Relaxed structures from a DFT study of a Ge dangling bond (backed by three Si) near the interface of SiO2 on relaxed Si0.75Ge0.25(001)

They can include metastable forms and reference structures, such as a clean host or a free molecule. Learned potentials proposed many of the starting structures, and made any amorphous part.

A reaction's end (Ge24H5O72Si112, net moment 1 μB), relaxed in r2SCAN:
213
Lattice="10.9898 0 0 0 10.9898 0 0.0872 0.6446 30.3031" pbc="T T T"
H 2.752 8.338 0.03
O 5.847 9.272 0.044
O 10.673 5.246 0.169
O 10.957 0.351 0.315
O 3.712 10.796 0.43
Ge 6.675 1.318 0.516
Ge 1.75 7.323 0.565
Si 4.679 4.726 0.732
Si 6.511 6.322 0.75
Si 1.026 1.5 0.814
Si 9.877 10.197 0.785
Si 9.512 4.379 0.906
Si 5.756 8.445 1.479
Si 2.837 0.343 1.755
H 4.297 8.562 1.841
Si 5.615 2.938 1.949
Si 2.861 5.68 1.919
Si 0.123 8.5 1.931
Si 8.198 0.208 2.042
Si 10.845 2.929 2.172
Si 8.193 5.696 2.252
Si 6.902 9.657 3.239
Si 1.586 9.81 3.223
Si 4.171 1.602 3.253
Si 1.431 4.309 3.279
Si 9.697 7.148 3.323
Si 9.55 1.517 3.475
Si 6.963 4.157 3.481
Si 4.145 6.899 3.455
Ge 5.508 0.107 4.603
Ge 0.091 0.109 4.662
Si 2.805 2.942 4.655
Ge 0.048 5.683 4.676
Si 2.857 8.432 4.682
Si 8.316 8.449 4.695
Ge 5.544 5.546 4.796
Si 8.305 2.88 4.878
Ge 6.879 1.474 6.133
Ge 1.444 1.56 6.072
Si 9.686 4.302 6.132
Ge 6.96 7.041 6.097
Ge 1.445 7.073 6.091
Si 4.17 9.778 6.089
Si 9.675 9.767 6.101
Si 4.118 4.221 6.157
Si 0.061 2.929 7.471
Si 5.506 2.873 7.505
Si 2.794 5.655 7.476
Si 8.316 5.653 7.493
Si 0.033 8.416 7.487
Si 5.544 8.427 7.453
Si 2.814 11.143 7.46
Si 8.32 11.126 7.481
Si 9.668 1.553 8.814
Si 1.436 4.274 8.827
Si 6.93 4.255 8.814
Si 9.652 7.044 8.843
Si 4.164 7.054 8.801
Si 1.441 9.772 8.823
Si 6.936 9.763 8.816
Si 4.143 1.525 8.854
Si 2.81 2.931 10.193
Si 8.32 2.918 10.184
Ge 5.523 5.644 10.173
Ge 11.012 5.622 10.2
Si 2.817 8.412 10.191
Si 8.283 8.421 10.186
Ge 5.548 11.135 10.211
Ge 0.051 11.152 10.205
Ge 1.453 1.587 11.625
Ge 6.955 1.574 11.617
Si 4.15 4.28 11.582
Si 9.643 4.252 11.609
Ge 1.439 7.013 11.588
Ge 6.911 7.051 11.593
Si 4.17 9.759 11.591
Si 9.63 9.767 11.56
Si 8.281 5.64 12.942
Si 10.973 8.38 12.893
Si 0.045 2.953 13.015
Si 5.553 2.994 12.96
Si 2.787 5.595 12.987
Si 5.503 8.404 12.988
Si 8.332 11.141 12.973
Si 2.859 11.161 12.953
Si 1.375 9.767 14.142
Si 4.254 1.585 14.296
Si 9.656 1.58 14.334
Si 4.079 7.031 14.315
Si 9.653 6.971 14.289
Si 6.968 9.733 14.291
Si 1.44 4.261 14.434
Si 6.876 4.395 14.358
Si 8.286 3.01 15.629
Si 2.643 8.406 15.568
Si 8.337 8.368 15.65
Ge 0.073 11.125 15.634
Si 2.827 2.818 15.743
Ge 5.675 11.164 15.66
Ge 0.063 5.716 15.815
Ge 5.467 5.8 15.79
Ge 3.745 10.136 16.703
Si 2.007 0.811 16.832
Si 10.115 9.332 16.857
Si 7.104 1.578 17.003
Si 0.878 7.693 16.976
Si 4.198 4.231 17.078
Si 6.88 7.247 17.137
Ge 9.743 4.13 17.178
H 10.746 3.066 17.638
O 8.348 0.954 17.904
O 7.522 6.12 18.112
O 3.266 5.074 18.184
O 6.294 8.387 18.18
H 3.928 9.739 18.156
Si 5.462 2.624 18.273
O 9.72 9.759 18.408
O 1.833 0.669 18.497
O 1.11 7.591 18.628
O 4.338 1.491 18.676
Si 8.726 5.416 18.923
Si 8.818 10.93 19.068
O 0.854 5.103 19.308
Si 2.891 1.503 19.401
O 2.23 2.956 19.368
Si 2.351 4.532 19.41
O 9.747 6.583 19.435
O 6.066 3.143 19.687
Si 0.357 6.601 19.666
Si 6.434 9.058 19.65
O 7.454 10.303 19.674
O 9.68 0.717 20.212
O 8.063 4.739 20.245
O 4.982 9.588 20.173
Si 6.61 4.222 20.741
O 5.52 5.411 20.845
O 6.964 7.987 20.762
O 3.127 1.061 20.922
O 2.956 4.911 20.85
O 3.764 7.384 20.868
O 0.743 6.901 21.2
Si 4.09 5.896 21.406
Si 4.164 8.863 21.38
Si 10.233 11.312 21.687
O 2.843 9.659 21.839
O 0.831 0.496 21.926
O 9.926 9.737 21.85
Si 2.412 11.208 22.091
O 6.788 3.476 22.151
Si 6.709 8.033 22.368
O 5.234 8.684 22.608
O 9.436 1.149 22.82
Si 0.407 6.638 22.755
O 4.02 5.872 23.015
O 6.837 6.541 22.952
O 10.079 7.487 23.101
O 7.803 8.931 23.129
Si 9.412 8.931 23.142
O 10.902 5.146 23.152
O 2.943 0.638 23.552
O 1.718 6.998 23.644
O 4.966 2.271 23.68
Si 6.337 3.107 23.652
Si 9.033 1.834 24.229
Si 3.079 6.346 24.248
O 7.463 2.154 24.28
O 9.876 3.179 24.405
Si 7.019 5.881 24.419
O 6.184 4.492 24.488
Si 10.012 4.769 24.459
O 9.883 9.557 24.518
Si 3.922 1.422 24.572
O 8.576 5.504 24.569
O 2.77 5.049 25.142
O 3.868 7.427 25.156
O 3.038 2.459 25.43
O 9.331 0.895 25.502
O 6.464 6.955 25.509
O 4.672 11.425 25.62
O 10.811 5.183 25.796
Si 10.052 10.482 25.791
O 0.654 10.676 25.985
Si 3.146 3.88 26.176
Si 5.104 7.55 26.207
O 5.214 9.095 26.685
O 4.585 4.089 26.88
Si 4.501 10.53 26.969
O 9.419 9.779 27.107
O 2.92 10.324 27.25
O 2.125 3.891 27.399
Si 10.553 5.155 27.382
Si 1.425 10.874 27.39
O 4.836 6.635 27.517
O 9.065 5.709 27.723
O 1.295 1.434 27.772
O 10.687 3.64 27.992
Si 5.122 5.113 28.008
O 0.664 6.16 28.042
O 6.694 4.758 28.127
Si 1.152 2.954 28.253
O 5.074 11.277 28.304
O 0.65 9.986 28.501
Si 10.076 9.519 28.56
Si 7.929 5.496 28.853
O 10.102 7.985 29.029
Si 0.333 6.971 29.41
O 4.426 4.946 29.464
O 7.329 6.857 29.538
H 7.568 2.51 29.658
O 9.271 10.35 29.682
O 1.579 3.007 29.805
Si 5.237 11.328 29.937
O 8.567 4.546 30.016

A reaction's end (Ge24H5O72Si112, net moment 1 μB), relaxed in r2SCAN:
213
Lattice="10.9898 0 0 0 10.9898 0 0.0872 0.6446 30.3031" pbc="T T T"
O 10.601 5.205 0.075
O 10.925 0.374 0.303
O 5.361 9.139 0.402
O 3.535 10.978 0.386
Ge 6.62 1.22 0.542
Ge 1.679 7.269 0.537
Si 4.693 4.707 0.702
Si 6.575 6.262 0.71
Si 0.955 1.55 0.824
Si 9.871 10.197 0.783
Si 9.487 4.35 0.89
H 3.087 8.708 1.215
Si 5.814 8.238 1.709
Si 2.744 0.438 1.795
Si 5.604 2.915 1.937
Si 2.888 5.702 1.895
Si 0.113 8.502 1.923
H 3.357 8.936 1.899
Si 8.213 0.217 2.05
Si 10.824 2.972 2.195
Si 8.209 5.669 2.258
Si 4.243 7.099 3.242
Si 1.53 9.857 3.244
Si 4.156 1.622 3.27
Si 1.449 4.337 3.276
Si 9.686 7.156 3.328
Si 6.953 9.675 3.274
Si 9.528 1.556 3.49
Si 6.935 4.161 3.472
Ge 5.503 0.116 4.604
Si 2.863 8.463 4.638
Ge 0.051 0.141 4.681
Si 2.8 2.966 4.668
Ge 5.507 5.635 4.695
Ge 0.054 5.702 4.672
Si 8.332 8.453 4.732
Si 8.276 2.911 4.89
Ge 6.869 1.489 6.137
Ge 1.435 1.579 6.076
Si 4.127 4.292 6.11
Si 9.684 4.322 6.128
Ge 6.942 7.042 6.086
Ge 1.463 7.103 6.064
Si 4.16 9.787 6.08
Si 9.673 9.787 6.127
Si 5.537 8.439 7.445
Si 2.811 0.171 7.455
Si 0.053 2.947 7.472
Si 5.497 2.921 7.476
Si 2.792 5.68 7.464
Si 8.31 5.669 7.487
Si 0.052 8.434 7.481
Si 8.307 11.142 7.492
Si 4.14 1.561 8.833
Si 9.663 1.569 8.816
Si 1.433 4.296 8.818
Si 6.93 4.27 8.81
Si 4.16 7.07 8.799
Si 9.653 7.065 8.83
Si 1.447 9.789 8.825
Si 6.924 9.776 8.816
Si 8.315 2.932 10.184
Si 2.805 2.951 10.185
Ge 11.008 5.641 10.194
Ge 5.52 5.659 10.169
Si 2.819 8.428 10.192
Si 8.282 8.437 10.179
Ge 0.05 11.166 10.204
Ge 5.54 11.162 10.198
Ge 1.453 1.603 11.62
Ge 6.952 1.586 11.616
Si 4.148 4.293 11.58
Si 9.642 4.266 11.606
Ge 1.437 7.027 11.587
Ge 6.912 7.063 11.587
Si 4.171 9.78 11.587
Si 9.629 9.78 11.558
Si 8.279 5.651 12.94
Si 10.972 8.394 12.892
Si 0.044 2.966 13.012
Si 5.55 3.006 12.96
Si 2.786 5.607 12.987
Si 5.504 8.418 12.98
Si 2.858 11.177 12.951
Si 8.33 11.152 12.973
Si 1.377 9.781 14.14
Si 4.254 1.596 14.299
Si 9.657 1.592 14.334
Si 4.082 7.043 14.313
Si 9.653 6.98 14.285
Si 6.968 9.739 14.29
Si 1.441 4.269 14.434
Si 6.875 4.405 14.361
Si 8.285 3.019 15.633
Si 2.645 8.418 15.563
Si 8.336 8.371 15.648
Ge 0.076 11.138 15.635
Si 2.826 2.826 15.749
Ge 5.676 11.17 15.659
Ge 0.061 5.723 15.812
Ge 5.466 5.809 15.796
Ge 3.746 10.144 16.707
Si 2.009 0.82 16.844
Si 10.116 9.338 16.845
Si 7.106 1.579 17.004
Si 0.878 7.701 16.965
Si 4.199 4.235 17.085
Si 6.887 7.249 17.145
Ge 9.743 4.139 17.182
H 10.75 3.075 17.637
O 8.354 0.961 17.908
O 7.522 6.12 18.125
O 3.265 5.071 18.195
O 6.31 8.396 18.186
H 3.936 9.743 18.159
Si 5.465 2.623 18.276
O 9.721 9.757 18.399
O 1.835 0.676 18.509
O 1.109 7.601 18.616
O 4.335 1.503 18.697
Si 8.729 5.42 18.936
Si 8.831 10.933 19.066
O 0.856 5.117 19.322
Si 2.888 1.51 19.421
O 2.22 2.961 19.391
Si 2.349 4.537 19.422
O 9.748 6.591 19.442
O 6.098 3.132 19.68
Si 0.36 6.62 19.664
Si 6.451 9.065 19.657
O 7.47 10.312 19.683
O 9.716 0.706 20.203
O 4.998 9.591 20.18
O 8.074 4.738 20.262
Si 6.621 4.208 20.746
O 5.528 5.396 20.833
O 6.984 7.994 20.767
O 3.121 1.066 20.944
O 2.957 4.919 20.86
O 3.791 7.381 20.879
O 0.751 6.948 21.191
Si 4.108 5.888 21.408
Si 4.185 8.862 21.387
Si 10.25 11.291 21.683
O 2.859 9.651 21.84
O 9.934 9.715 21.836
O 0.842 0.475 21.966
Si 2.428 11.195 22.116
O 6.766 3.452 22.156
Si 6.728 8.031 22.373
O 5.256 8.69 22.616
Si 0.44 6.659 22.746
O 9.422 1.113 22.803
O 6.839 6.532 22.941
O 4.05 5.849 23.018
O 10.933 5.161 23.11
O 10.125 7.502 23.146
O 7.826 8.912 23.149
Si 9.435 8.937 23.152
O 2.982 0.593 23.58
O 1.758 6.998 23.63
O 4.986 2.236 23.745
Si 6.345 3.089 23.669
Si 9.054 1.833 24.201
Si 3.104 6.328 24.244
O 7.486 2.147 24.285
O 9.9 3.181 24.304
Si 10.034 4.766 24.404
Si 7.038 5.87 24.405
O 6.205 4.482 24.491
O 8.598 5.497 24.531
O 9.906 9.607 24.508
Si 3.928 1.39 24.624
O 2.774 5.035 25.136
O 3.898 7.403 25.155
O 3.007 2.442 25.426
O 9.393 0.944 25.499
O 6.497 6.942 25.505
O 4.652 11.427 25.729
O 10.825 5.144 25.755
Si 10.08 10.517 25.791
O 0.683 10.678 26.014
Si 3.143 3.862 26.168
Si 5.132 7.519 26.206
O 5.234 9.06 26.694
O 4.594 4.051 26.853
Si 4.501 10.469 27.042
O 9.412 9.829 27.098
Si 10.562 5.1 27.339
O 2.92 10.244 27.307
O 2.146 3.89 27.412
Si 1.445 10.852 27.428
O 4.865 6.592 27.506
O 9.068 5.619 27.699
O 1.383 1.415 27.81
O 10.704 3.583 27.938
Si 5.131 5.065 27.99
O 0.648 6.137 27.989
O 6.696 4.691 28.114
Si 1.176 2.939 28.256
O 5.076 11.109 28.435
O 0.626 9.994 28.53
Si 10.052 9.528 28.55
Si 7.941 5.41 28.835
O 10.064 7.975 28.948
Si 0.274 6.946 29.345
O 4.429 4.906 29.443
O 7.383 6.8 29.5
H 7.428 2.389 29.616
O 9.244 10.33 29.693
O 1.538 3.044 29.819
O 8.535 4.461 30.025
Si 5.093 11.24 30.076

A reaction's end (Ge24H5O72Si112, net moment 1 μB), relaxed in r2SCAN:
213
Lattice="10.9898 0 0 0 10.9898 0 0.0872 0.6446 30.3031" pbc="T T T"
H 2.755 8.351 0.049
O 10.682 5.259 0.177
O 10.94 0.325 0.328
Ge 6.788 1.254 0.519
O 5.179 9.312 0.461
Ge 1.752 7.329 0.568
Si 4.71 4.719 0.704
Si 6.55 6.339 0.695
Si 0.988 1.49 0.808
Si 9.88 10.163 0.813
Si 9.525 4.378 0.901
Si 2.992 0.469 1.457
Si 5.716 8.33 1.68
H 2.921 10.008 1.816
Si 5.648 2.912 1.909
Si 2.887 5.699 1.9
Si 0.102 8.472 1.954
Si 8.245 0.201 2.091
Si 10.852 2.933 2.186
Si 8.185 5.689 2.242
Si 4.159 1.599 3.196
Si 4.185 7.156 3.221
Si 1.438 4.338 3.264
Si 9.662 7.143 3.334
Si 6.923 9.682 3.271
Si 9.519 1.578 3.514
Si 6.905 4.195 3.461
Si 1.3 9.761 3.482
Ge 5.477 0.124 4.589
Si 2.799 2.946 4.616
Ge 0.035 5.691 4.673
Ge 5.467 5.679 4.673
Si 2.822 8.461 4.685
Si 8.304 8.453 4.728
Ge 10.933 0.17 4.808
Si 8.239 2.938 4.884
Ge 6.838 1.498 6.128
Ge 1.438 1.593 6.082
Si 4.1 4.292 6.079
Si 9.663 4.321 6.133
Ge 6.919 7.045 6.086
Ge 1.428 7.082 6.091
Si 4.143 9.8 6.085
Si 9.585 9.776 6.193
Si 5.514 8.442 7.447
Si 2.795 0.176 7.464
Si 8.24 0.161 7.527
Si 0.038 2.949 7.474
Si 5.472 2.933 7.464
Si 2.768 5.658 7.469
Si 8.289 5.671 7.487
Si 11.009 8.43 7.497
Si 4.12 1.572 8.834
Si 9.64 1.57 8.816
Si 1.406 4.293 8.832
Si 6.907 4.272 8.806
Si 4.135 7.064 8.793
Si 9.623 7.063 8.843
Si 1.424 9.791 8.827
Si 6.875 9.778 8.843
Si 8.294 2.935 10.184
Si 2.782 2.95 10.193
Ge 10.983 5.642 10.203
Ge 5.5 5.66 10.168
Si 2.796 8.424 10.19
Si 8.254 8.44 10.187
Ge 5.502 11.171 10.216
Ge 11.016 11.166 10.205
Ge 1.433 1.598 11.624
Ge 6.934 1.587 11.619
Si 4.13 4.293 11.58
Si 9.62 4.264 11.611
Ge 1.418 7.027 11.589
Ge 6.889 7.06 11.591
Si 4.141 9.777 11.594
Si 9.609 9.779 11.56
Si 8.259 5.65 12.943
Si 10.953 8.393 12.893
Si 5.533 3.006 12.961
Si 11.017 2.964 13.014
Si 2.77 5.606 12.986
Si 5.484 8.417 12.982
Si 2.834 11.172 12.958
Si 8.313 11.152 12.973
Si 1.355 9.777 14.145
Si 4.239 1.591 14.298
Si 9.642 1.588 14.333
Si 4.066 7.04 14.313
Si 9.637 6.978 14.285
Si 6.954 9.736 14.29
Si 1.429 4.267 14.433
Si 6.858 4.402 14.363
Si 8.272 3.014 15.628
Si 2.63 8.415 15.562
Si 8.325 8.372 15.65
Ge 0.059 11.135 15.639
Si 2.815 2.823 15.747
Ge 5.665 11.167 15.659
Ge 0.049 5.721 15.806
Ge 5.453 5.809 15.796
Ge 3.735 10.139 16.705
Si 1.996 0.815 16.838
Si 10.104 9.335 16.853
Si 7.103 1.573 17.003
Si 0.867 7.696 16.964
Si 4.194 4.229 17.082
Si 6.878 7.247 17.144
Ge 9.737 4.132 17.17
H 10.745 3.068 17.622
O 8.349 0.957 17.911
O 7.516 6.113 18.116
O 3.26 5.062 18.192
O 6.309 8.391 18.191
H 3.925 9.736 18.157
Si 5.461 2.614 18.272
O 9.715 9.755 18.408
O 1.825 0.667 18.503
O 1.105 7.587 18.613
O 4.328 1.491 18.672
Si 8.725 5.409 18.921
Si 8.826 10.933 19.073
O 0.85 5.098 19.311
Si 2.888 1.494 19.409
O 2.222 2.946 19.393
Si 2.344 4.522 19.418
O 9.744 6.579 19.433
O 6.087 3.106 19.686
Si 0.355 6.6 19.655
Si 6.452 9.059 19.662
O 7.464 10.311 19.688
O 9.704 0.708 20.214
O 8.074 4.718 20.242
O 4.998 9.579 20.186
Si 6.628 4.185 20.741
O 5.532 5.369 20.835
O 6.993 7.99 20.771
O 3.139 1.039 20.925
O 2.953 4.909 20.854
O 3.801 7.362 20.877
O 0.751 6.919 21.182
Si 4.111 5.867 21.403
Si 4.19 8.843 21.392
Si 10.256 11.3 21.689
O 2.863 9.631 21.845
O 9.924 9.731 21.859
O 0.855 11.453 21.939
O 6.81 3.432 22.149
Si 2.437 11.18 22.099
Si 6.736 8.018 22.377
O 5.261 8.67 22.62
Si 0.431 6.63 22.735
O 9.476 1.155 22.82
O 6.851 6.514 22.933
O 4.05 5.822 23.011
O 10.917 5.136 23.109
O 10.117 7.484 23.118
O 7.829 8.898 23.163
Si 9.439 8.923 23.16
O 2.986 0.6 23.558
O 1.75 6.958 23.621
O 5.018 2.215 23.704
Si 6.378 3.067 23.658
Si 9.099 1.834 24.237
Si 3.096 6.29 24.234
O 7.526 2.145 24.298
O 9.941 3.18 24.411
Si 10.046 4.773 24.432
Si 7.038 5.847 24.396
O 6.206 4.458 24.476
O 8.595 5.475 24.536
O 9.928 9.562 24.526
Si 3.959 1.377 24.589
O 2.784 4.992 25.127
O 3.879 7.372 25.141
O 3.062 2.411 25.439
O 9.44 0.906 25.506
O 6.484 6.912 25.492
O 4.708 11.392 25.651
O 10.84 5.238 25.757
Si 10.13 10.479 25.8
O 0.74 10.616 26.015
Si 3.165 3.837 26.176
Si 5.118 7.493 26.181
O 5.224 9.035 26.642
O 4.609 4.047 26.87
Si 4.576 10.478 26.991
O 9.465 9.805 27.117
Si 10.567 5.171 27.341
O 2.15 3.867 27.404
O 2.999 10.373 27.366
Si 1.476 10.868 27.436
O 4.851 6.594 27.499
O 9.075 5.713 27.682
O 1.276 1.429 27.779
O 10.681 3.641 27.906
Si 5.138 5.076 27.997
O 0.676 6.149 28.043
O 6.713 4.737 28.128
Si 1.132 2.956 28.237
O 5.324 11.082 28.309
O 0.679 9.988 28.542
Si 10.101 9.524 28.574
Si 7.954 5.493 28.823
O 10.114 7.98 29.008
O 4.431 4.926 29.447
Si 0.343 6.971 29.406
O 7.37 6.871 29.491
H 7.698 2.461 29.679
O 9.268 10.32 29.706
O 1.467 3.045 29.806
Si 5.262 11.363 29.923
O 8.594 4.555 29.994
O 3.852 1.118 30.276

A reaction's end (Ge24H5O72Si112, net moment 1 μB), relaxed in r2SCAN:
213
Lattice="10.9898 0 0 0 10.9898 0 0.0872 0.6446 30.3031" pbc="T T T"
O 10.637 5.221 0.107
O 10.901 0.386 0.306
O 3.481 10.946 0.373
Ge 6.583 1.223 0.543
O 5.284 9.155 0.472
Ge 1.681 7.345 0.613
Si 4.685 4.725 0.692
Si 6.563 6.276 0.72
Si 0.948 1.546 0.832
Si 9.845 10.214 0.788
Si 9.503 4.367 0.895
Si 5.77 8.239 1.744
Si 2.721 0.401 1.797
Si 5.574 2.924 1.936
Si 2.872 5.712 1.893
Si 0.07 8.522 1.952
Si 8.183 0.224 2.052
Si 10.819 2.974 2.197
Si 8.201 5.673 2.255
Si 4.209 7.108 3.244
Si 1.525 9.837 3.245
Si 4.135 1.614 3.262
Si 1.438 4.341 3.276
Si 9.661 7.157 3.345
Si 6.938 9.677 3.287
Si 9.517 1.557 3.487
Si 6.919 4.167 3.465
Ge 5.493 0.125 4.607
Si 2.85 8.464 4.643
Ge 0.056 0.149 4.677
Si 2.791 2.969 4.664
Ge 0.045 5.706 4.675
Ge 5.498 5.653 4.689
Si 8.32 8.461 4.746
Si 8.265 2.916 4.885
Ge 6.862 1.495 6.137
Ge 1.429 1.589 6.078
Si 4.123 4.299 6.103
Si 9.673 4.325 6.127
Ge 6.931 7.049 6.093
Ge 1.454 7.104 6.069
Si 4.151 9.793 6.08
Si 9.675 9.795 6.126
Si 5.526 8.445 7.447
Si 2.804 0.176 7.455
Si 8.304 0.158 7.489
Si 5.492 2.929 7.473
Si 0.044 2.953 7.472
Si 2.787 5.682 7.463
Si 8.303 5.673 7.487
Si 0.047 8.438 7.484
Si 4.136 1.566 8.83
Si 9.657 1.574 8.817
Si 1.428 4.299 8.817
Si 6.924 4.274 8.81
Si 4.153 7.073 8.799
Si 9.647 7.069 8.83
Si 1.443 9.793 8.826
Si 6.92 9.781 8.813
Si 8.31 2.936 10.185
Si 2.8 2.954 10.184
Ge 11.004 5.645 10.192
Ge 5.516 5.663 10.169
Si 2.814 8.431 10.193
Si 8.276 8.441 10.178
Ge 0.045 11.17 10.204
Ge 5.536 11.168 10.195
Ge 1.451 1.604 11.62
Ge 6.948 1.589 11.616
Si 4.144 4.295 11.578
Si 9.639 4.269 11.604
Ge 1.434 7.03 11.586
Ge 6.909 7.066 11.586
Si 4.169 9.783 11.584
Si 9.625 9.782 11.557
Si 8.277 5.653 12.939
Si 10.969 8.396 12.89
Si 2.857 11.177 12.95
Si 0.042 2.968 13.01
Si 5.546 3.007 12.958
Si 2.783 5.609 12.985
Si 5.502 8.421 12.979
Si 8.328 11.154 12.971
Si 1.375 9.781 14.139
Si 4.254 1.595 14.298
Si 9.656 1.593 14.332
Si 4.08 7.044 14.31
Si 9.654 6.982 14.282
Si 6.968 9.74 14.289
Si 1.44 4.27 14.433
Si 6.873 4.405 14.357
Si 8.284 3.018 15.628
Si 2.643 8.417 15.562
Si 8.339 8.373 15.645
Ge 0.075 11.138 15.635
Si 2.825 2.823 15.745
Ge 5.678 11.17 15.66
Ge 0.06 5.724 15.81
Ge 5.465 5.81 15.791
Ge 3.748 10.142 16.704
Si 2.009 0.816 16.843
Si 10.116 9.339 16.849
Si 7.112 1.579 17.005
Si 0.877 7.7 16.967
Si 4.2 4.232 17.077
Si 6.887 7.251 17.137
Ge 9.741 4.14 17.175
H 10.746 3.075 17.631
O 8.36 0.969 17.916
O 7.52 6.125 18.121
O 3.261 5.065 18.185
O 6.312 8.406 18.17
H 3.934 9.739 18.155
Si 5.465 2.62 18.27
O 9.725 9.763 18.402
O 1.839 0.666 18.508
O 1.108 7.592 18.618
O 4.337 1.496 18.683
Si 8.725 5.418 18.929
Si 8.836 10.938 19.073
O 0.851 5.103 19.306
Si 2.894 1.501 19.416
O 2.223 2.95 19.385
Si 2.345 4.526 19.41
O 9.747 6.585 19.44
Si 6.455 9.066 19.644
O 6.087 3.127 19.68
Si 0.359 6.604 19.66
O 7.471 10.315 19.682
O 9.717 0.706 20.217
O 5.002 9.584 20.174
O 8.069 4.731 20.252
Si 6.612 4.212 20.736
O 6.995 7.986 20.741
O 2.952 4.912 20.847
O 5.524 5.406 20.805
O 3.14 1.06 20.939
O 3.778 7.378 20.868
O 0.753 6.914 21.189
Si 4.103 5.884 21.389
Si 4.19 8.852 21.38
Si 10.267 11.302 21.695
O 2.872 9.648 21.843
O 9.958 9.726 21.858
O 0.862 0.484 21.961
Si 2.446 11.195 22.114
O 6.746 3.468 22.152
Si 6.744 8.013 22.347
O 5.269 8.66 22.599
Si 0.441 6.632 22.745
O 9.458 1.14 22.819
O 6.879 6.512 22.906
O 4.055 5.831 22.998
O 10.935 5.137 23.127
O 10.128 7.487 23.131
O 7.835 8.903 23.122
Si 9.444 8.924 23.152
O 3.004 0.591 23.578
O 1.762 6.969 23.626
Si 6.347 3.108 23.67
O 4.995 2.247 23.764
Si 9.068 1.839 24.223
Si 3.118 6.312 24.23
O 7.506 2.182 24.274
O 9.938 3.168 24.394
Si 10.055 4.76 24.44
Si 7.062 5.875 24.384
O 6.205 4.502 24.492
O 8.612 5.479 24.539
O 9.893 9.567 24.527
Si 3.939 1.388 24.632
O 2.819 5.028 25.147
O 3.912 7.409 25.111
O 3.002 2.428 25.433
O 9.345 0.907 25.504
O 6.526 6.983 25.451
O 4.669 11.427 25.735
O 10.846 5.189 25.777
Si 10.056 10.493 25.8
O 0.656 10.684 26.014
Si 3.162 3.845 26.178
Si 5.15 7.519 26.155
O 5.219 9.049 26.683
O 4.617 3.99 26.868
Si 4.492 10.461 27.041
O 9.404 9.8 27.112
O 2.904 10.27 27.281
O 2.162 3.898 27.42
Si 10.586 5.149 27.364
O 4.897 6.543 27.42
Si 1.427 10.87 27.421
O 9.089 5.669 27.715
O 1.356 1.434 27.798
O 10.719 3.63 27.961
Si 5.163 5.039 27.967
O 0.677 6.177 28.024
O 6.732 4.686 28.101
Si 1.18 2.956 28.265
O 5.062 11.074 28.448
O 0.621 10.011 28.533
Si 10.052 9.53 28.567
Si 7.954 5.433 28.837
H 4.052 7.914 28.888
O 10.079 7.988 29
O 4.454 4.936 29.422
Si 0.312 6.98 29.392
H 3.797 8.411 29.381
O 7.359 6.809 29.502
H 7.392 2.396 29.618
O 9.23 10.341 29.695
O 1.552 3.032 29.829
O 8.555 4.485 30.024
Si 5.052 11.232 30.087
